Relaxed surfaces of Y3BiO7 (Cmcm)

Miller indices refer to the conventional cell with roughly a = 7.6 Å, b = 10.8 Å, c = 7.7 Å. A slab's termination, or an adsorbate's site, needn't be the most stable one. Unless it was free, the lattice is the bulk crystal's, which may come from another functional.

A (011) slab (8 Bi, 56 O and 24 Y atoms), relaxed in r2SCAN:
88
Lattice="7.5182 0 0 0 13.0769 0 0 0 26.6445" pbc="T T F"
O 0 2.34 7.577
O 1.72 5.342 7.811
O 5.798 5.342 7.811
O 2.146 12.105 8.062
O 5.372 12.105 8.062
O 0 8.608 8.209
O 3.759 2.165 8.289
Bi 0 4.271 8.435
Y 1.758 1.277 8.637
Y 5.761 1.277 8.637
Bi 3.759 10.968 8.633
Y 0 10.84 8.816
Y 3.759 4.324 8.895
Y 1.708 7.41 8.885
Y 5.81 7.41 8.885
O 2.252 9.638 9.212
O 5.266 9.638 9.212
O 0 0.051 9.426
O 3.759 6.656 9.501
O 1.493 3.378 9.669
O 6.025 3.378 9.669
O 0 6.076 9.733
O 3.759 11.288 10.692
O 2.159 0.957 10.844
O 5.359 0.957 10.844
O 0 10.798 11.017
O 3.759 4.263 11.106
O 1.544 7.77 11.178
O 5.974 7.77 11.178
Y 0 0.025 11.741
Y 2.021 9.932 11.687
Y 5.497 9.932 11.687
Bi 3.759 0.013 11.78
Y 1.972 3.149 11.841
Y 5.546 3.149 11.841
Bi 0 6.492 11.771
Y 3.759 6.569 11.809
O 1.582 5.321 12.39
O 5.937 5.321 12.39
O 0 2.222 12.512
O 3.759 8.841 12.468
O 2.217 12.092 12.749
O 5.301 12.092 12.749
O 3.759 1.834 12.81
O 0 6.916 13.835
O 1.542 9.734 13.896
O 5.976 9.734 13.896
O 3.759 6.528 14.133
O 0 12.986 14.177
O 2.177 3.428 14.254
O 5.341 3.428 14.254
Y 0 2.181 14.835
Y 1.787 5.6 14.803
Y 5.731 5.6 14.803
Bi 3.759 2.258 14.874
Bi 0 8.736 14.864
Y 3.759 8.724 14.904
Y 1.738 11.894 14.957
Y 5.78 11.894 14.957
O 2.215 0.98 15.467
O 5.303 0.98 15.467
O 0 4.487 15.539
O 3.759 11.028 15.627
O 1.6 7.792 15.8
O 5.918 7.792 15.8
O 0 10.539 15.953
O 3.759 2.673 16.912
O 2.266 5.372 16.975
O 5.252 5.372 16.975
O 0 2.094 17.143
O 3.759 8.699 17.219
O 1.507 12.189 17.432
O 6.011 12.189 17.432
Y 0 4.426 17.749
Y 2.051 1.34 17.759
Y 5.467 1.34 17.759
Y 3.759 10.987 17.829
Y 2.002 7.472 18.007
Y 5.517 7.472 18.007
Bi 0 10.859 18.012
Bi 3.759 4.479 18.209
O 3.759 0.142 18.435
O 0 6.585 18.355
O 1.613 9.721 18.582
O 5.905 9.721 18.582
O 2.039 3.407 18.834
O 5.479 3.407 18.834
O 3.759 6.409 19.067

A (110) slab (4 Bi, 28 O and 12 Y atoms), relaxed in r2SCAN with the first 19 atoms held:
44
Lattice="6.5134 0 0 0 7.6049 0 0 0 27.5794" pbc="T T F"
Bi 4.344 0 11.741
Y 0.892 1.901 11.73
Bi 4.344 3.802 11.741
Y 1.282 5.704 11.752
O 6.341 4.03 12.238
O 6.341 7.377 12.238
O 3.621 5.704 12.251
O 4.145 0.228 13.79
O 4.145 3.575 13.79
O 1.139 1.901 14.006
O 1.192 5.704 13.968
Y 3.311 5.704 14.624
Y 0 0 14.811
Y 0 3.802 14.811
Y 3.202 1.901 14.998
O 5.374 5.704 15.616
O 5.321 1.901 15.653
O 2.368 4.03 15.832
O 2.368 7.377 15.832
O 6.499 0.008 7.792
O 3.239 5.718 7.888
O 3.277 1.836 8.149
Y 5.402 5.829 8.453
Y 2.067 7.53 8.635
Y 5.35 1.612 8.807
Y 2.411 3.778 8.906
O 0.813 2.209 9.487
O 0.933 5.546 9.533
O 4.593 4.033 9.664
O 4.597 7.305 9.744
O 2.335 0.232 11.172
O 5.04 1.882 11.228
O 2.375 3.552 11.268
O 3.124 1.901 17.223
O 0.079 0.078 17.252
O 0.079 3.724 17.254
Y 5.357 1.901 17.791
Y 5.574 5.704 17.787
Bi 2.121 0.108 17.884
Bi 2.121 3.694 17.883
O 4.094 4.047 18.433
O 4.094 7.359 18.433
O 1.392 5.704 18.46
O 1.195 1.9 18.89

A (001) slab (4 Bi, 28 O and 12 Y atoms), relaxed in r2SCAN with the first 18 atoms held:
44
Lattice="6.5134 0 0 -2.1743 6.1397 0 0 0 30.5097" pbc="T T F"
O 2.368 1.021 11.908
O 4.167 3.567 11.908
O 5.374 0.805 13.582
Y -0.892 3.081 13.582
O 1.447 3.58 13.582
O -0.982 5.297 13.582
Y 1.137 5.953 13.582
O 2.368 1.021 15.255
O 4.167 3.567 15.255
Y 0 0 15.483
Bi 2.17 3.07 15.483
O 0.172 2.573 15.711
O 1.971 5.119 15.711
Y 3.202 0.187 17.384
O 5.321 0.842 17.384
O 2.892 2.559 17.384
Y 5.231 3.059 17.384
O -1.035 5.335 17.384
Bi 2.255 3.272 7.588
O 4.336 4.016 7.771
O 0.37 2.129 8.188
O 1.831 5.236 8.188
Y 4.074 6.129 8.345
O 2.898 2.525 9.566
Y 5.334 3.084 9.57
Y 3.165 0.19 9.94
O -1.062 5.406 9.914
O 5.234 0.888 10.006
O 0.194 2.687 11.407
O 2.002 5.14 11.502
Bi 2.19 3.071 11.589
Y 4.328 6.087 11.802
O 0.242 2.532 19.026
O 2.035 5.066 19.026
Y 6.434 0.055 19.179
Bi 2.264 3.003 19.39
O 2.409 0.937 19.497
O 4.26 3.557 19.496
O 5.222 0.913 20.956
Y -0.707 3.011 21.043
O -0.909 5.244 20.956
Y 1.264 5.801 21.043
O 1.553 3.505 21.257
O -0.481 4.943 22.337
